Relaxed structures: P63/mmc Be(0001) on P6/mmm HfB2(10-11)

16 cells of Be(0001) on 5 of HfB2(10-11), with [2-1-10] along [10-1-2]; the film is strained by +0.0% and −2.5% in the plane and +0.1% along its normal. The learned potential PET-MAD placed the film on the substrate, for up to three pairs of terminations. DFT then relaxed up to 6 Å on each side of the interface, with the rest of the substrate held and the rest of the film rigid, and the same atoms of each slab alone.

The interface (B60Be96Hf30), relaxed in r2SCAN+rVV10:
186
Lattice="0 8.8179 0 -7.8319 -4.4089 0 0 0 35.84" pbc="T T F"
B -7.83 -2.134 6.861
B -4.697 -2.134 6.861
B -6.264 2.275 6.861
B -3.131 2.275 6.861
B -1.565 6.684 6.861
Hf -7.831 0.425 7.118
Hf -4.698 0.425 7.118
Hf -1.565 0.425 7.118
Hf -6.265 4.834 7.118
Hf -3.132 4.834 7.118
B -6.264 -1.507 7.341
B -3.131 -1.507 7.341
B -7.83 2.902 7.341
B -4.697 2.902 7.341
B -1.565 2.902 7.341
B -6.266 -0.364 8.871
B -3.133 -0.364 8.871
B -4.699 4.045 8.871
B -1.566 4.045 8.871
B 0 8.454 8.871
Hf -4.7 -2.281 9.257
Hf -6.266 2.128 9.257
Hf -3.133 2.128 9.257
Hf -0.001 2.128 9.257
Hf -1.567 6.537 9.257
B -4.7 0.213 9.557
B -1.567 0.213 9.557
B -6.266 4.622 9.557
B -3.134 4.622 9.557
B -0.001 4.622 9.557
B -6.265 -3.082 11.007
B -4.699 1.327 11.007
B -1.566 1.327 11.007
B -3.132 5.736 11.007
B 0 5.736 11.007
Hf -6.266 -0.593 11.358
Hf -3.133 -0.593 11.358
Hf -4.699 3.816 11.358
Hf -1.566 3.816 11.358
Hf 0 8.225 11.358
B -4.699 -2.526 11.707
B -6.266 1.883 11.707
B -3.133 1.883 11.707
B 0 1.883 11.707
B -1.566 6.292 11.707
B -4.699 -1.413 13.133
B -6.266 2.996 13.133
B -3.133 2.996 13.133
B 0 2.996 13.133
B -1.566 7.405 13.133
Hf -6.263 -3.337 13.486
Hf -7.822 1.07 13.482
Hf -4.699 1.074 13.501
Hf -1.573 1.07 13.483
Hf -3.131 5.481 13.484
B -6.258 -0.847 13.843
B -3.134 -0.847 13.844
B -7.83 3.559 13.836
B -4.695 3.556 13.84
B -1.563 3.558 13.836
B -6.26 0.255 15.302
B -3.139 0.257 15.302
B -0.011 0.258 15.265
B -4.698 4.667 15.27
B -1.557 4.667 15.263
Hf -7.826 -1.669 15.613
Hf -4.697 -1.663 15.635
Hf -6.256 2.741 15.643
Hf -3.137 2.742 15.648
Hf -1.563 7.146 15.615
B -7.805 0.824 15.982
B -4.694 0.823 16.018
B -1.587 0.822 15.988
B -6.268 5.227 15.96
B -3.12 5.226 15.963
B -6.28 -2.469 17.362
B -7.817 1.938 17.407
B -1.577 1.946 17.413
B -3.112 6.346 17.368
B -4.697 1.98 17.461
Hf -0.005 0.03 17.686
Hf -1.545 4.434 17.683
Hf -4.699 4.452 17.747
Hf -6.251 0.016 17.857
Hf -3.138 0.013 17.855
B -0.015 2.469 18.042
B -1.535 6.869 18.048
B -4.695 -1.955 18.072
B -6.262 2.534 18.157
B -3.127 2.535 18.168
Be -6.485 -2.62 19.355
Be -2.895 6.204 19.363
Be -4.687 2.784 19.802
Be -4.687 -1.382 19.941
Be -0.694 2.92 19.896
Be -6.552 3.927 19.882
Be -2.782 3.937 19.905
Be -0.85 7.375 19.909
Be -6.641 1.708 19.997
Be -2.714 1.712 20.001
Be -0.743 0.688 20.119
Be -0.772 5.097 20.121
Be -4.665 0.646 20.15
Be -4.675 5.097 20.203
Be -6.599 -0.39 20.305
Be -2.715 -0.372 20.3
Be -5.373 -2.62 21.848
Be -5.363 1.787 21.808
Be -1.44 1.782 21.787
Be -7.327 2.891 21.784
Be -3.42 2.907 21.817
Be -1.456 6.208 21.849
Be -7.297 -3.738 21.891
Be -3.422 -1.555 21.864
Be -7.337 -1.53 21.884
Be -5.347 -0.426 21.949
Be -1.438 -0.429 21.908
Be -7.335 0.681 21.922
Be -5.373 3.991 21.873
Be -1.458 4.004 21.862
Be -3.386 5.08 21.875
Be -3.409 0.684 21.963
Be -6.64 -2.628 23.64
Be -4.68 2.893 23.631
Be -2.721 6.191 23.635
Be -4.678 -1.522 23.672
Be -6.65 -0.415 23.717
Be -2.721 -0.418 23.713
Be -4.687 0.686 23.697
Be -0.77 0.694 23.693
Be -6.642 1.789 23.661
Be -2.717 1.795 23.67
Be -0.777 2.895 23.653
Be -6.644 3.997 23.669
Be -2.731 3.993 23.67
Be -4.682 5.089 23.707
Be -0.765 5.089 23.694
Be -0.752 7.302 23.653
Be -7.323 -3.728 25.477
Be -5.365 -2.626 25.477
Be -7.323 -1.524 25.477
Be -3.407 -1.524 25.477
Be -5.365 -0.421 25.477
Be -1.449 -0.421 25.477
Be -7.323 0.681 25.477
Be -3.407 0.681 25.477
Be -5.365 1.783 25.477
Be -1.449 1.783 25.477
Be -7.323 2.885 25.477
Be -3.407 2.885 25.477
Be -5.365 3.988 25.477
Be -1.449 3.988 25.477
Be -3.407 5.09 25.477
Be -1.449 6.192 25.477
Be -6.649 -2.626 27.263
Be -4.691 -1.524 27.263
Be -6.649 -0.421 27.263
Be -2.733 -0.421 27.263
Be -4.691 0.681 27.263
Be -0.775 0.681 27.263
Be -6.649 1.783 27.263
Be -2.733 1.783 27.263
Be -4.691 2.885 27.263
Be -0.775 2.885 27.263
Be -6.649 3.988 27.263
Be -2.733 3.988 27.263
Be -4.691 5.09 27.263
Be -0.775 5.09 27.263
Be -2.733 6.192 27.263
Be -0.775 7.294 27.263
Be -7.32 -3.728 29.099
Be -5.362 -2.626 29.099
Be -7.32 -1.523 29.099
Be -3.404 -1.523 29.099
Be -5.362 -0.421 29.099
Be -1.446 -0.421 29.099
Be -7.32 0.681 29.099
Be -3.404 0.681 29.099
Be -5.362 1.783 29.099
Be -1.446 1.783 29.099
Be -7.32 2.886 29.099
Be -3.404 2.886 29.099
Be -5.362 3.988 29.099
Be -1.446 3.988 29.099
Be -3.404 5.09 29.099
Be -1.446 6.192 29.099

The strained slab of P63/mmc Be(0001) alone (Be96), relaxed in r2SCAN+rVV10:
96
Lattice="0 8.8179 0 -7.8319 -4.4089 0 0 0 22.4" pbc="T T F"
Be -6.632 -2.628 6.597
Be -4.674 -1.526 6.597
Be -6.632 -0.424 6.597
Be -2.717 -0.424 6.597
Be -4.674 0.678 6.597
Be -0.759 0.678 6.597
Be -6.632 1.781 6.597
Be -2.716 1.78 6.597
Be -4.674 2.883 6.597
Be -0.758 2.883 6.597
Be -6.632 3.985 6.597
Be -2.716 3.985 6.597
Be -4.674 5.087 6.597
Be -0.758 5.087 6.597
Be -2.717 6.189 6.597
Be -0.759 7.292 6.597
Be -7.323 -3.756 8.462
Be -5.365 -2.654 8.462
Be -7.323 -1.552 8.462
Be -3.407 -1.552 8.462
Be -5.365 -0.449 8.462
Be -1.449 -0.45 8.462
Be -7.323 0.653 8.462
Be -3.407 0.653 8.462
Be -5.365 1.755 8.462
Be -1.449 1.755 8.462
Be -7.323 2.857 8.462
Be -3.407 2.857 8.462
Be -5.365 3.959 8.462
Be -1.449 3.959 8.462
Be -3.407 5.062 8.462
Be -1.449 6.164 8.462
Be -6.625 -2.622 10.282
Be -4.667 -1.519 10.282
Be -6.625 -0.417 10.282
Be -2.709 -0.417 10.282
Be -4.667 0.685 10.282
Be -0.751 0.685 10.282
Be -6.625 1.787 10.282
Be -2.709 1.787 10.282
Be -4.667 2.889 10.282
Be -0.751 2.889 10.282
Be -6.625 3.992 10.282
Be -2.709 3.992 10.282
Be -4.667 5.094 10.282
Be -0.751 5.094 10.282
Be -2.709 6.196 10.282
Be -0.751 7.298 10.282
Be -7.314 -3.74 12.087
Be -5.356 -2.638 12.087
Be -7.314 -1.536 12.087
Be -3.398 -1.536 12.087
Be -5.356 -0.434 12.087
Be -1.44 -0.434 12.087
Be -7.314 0.668 12.087
Be -3.398 0.668 12.087
Be -5.356 1.771 12.087
Be -1.44 1.771 12.087
Be -7.314 2.873 12.087
Be -3.398 2.873 12.087
Be -5.356 3.975 12.087
Be -1.44 3.975 12.087
Be -3.398 5.077 12.087
Be -1.44 6.18 12.087
Be -6.641 -2.638 13.873
Be -4.683 -1.536 13.873
Be -6.641 -0.434 13.873
Be -2.724 -0.434 13.873
Be -4.683 0.668 13.873
Be -0.766 0.668 13.873
Be -6.641 1.771 13.873
Be -2.724 1.771 13.873
Be -4.683 2.873 13.873
Be -0.766 2.873 13.873
Be -6.641 3.975 13.873
Be -2.724 3.975 13.873
Be -4.683 5.077 13.873
Be -0.766 5.077 13.873
Be -2.724 6.18 13.873
Be -0.766 7.282 13.873
Be -7.311 -3.74 15.709
Be -5.353 -2.638 15.709
Be -7.311 -1.536 15.709
Be -3.395 -1.536 15.709
Be -5.353 -0.434 15.709
Be -1.437 -0.434 15.709
Be -7.311 0.669 15.709
Be -3.395 0.669 15.709
Be -5.353 1.771 15.709
Be -1.437 1.771 15.709
Be -7.311 2.873 15.709
Be -3.395 2.873 15.709
Be -5.353 3.975 15.709
Be -1.437 3.975 15.709
Be -3.395 5.078 15.709
Be -1.437 6.18 15.709
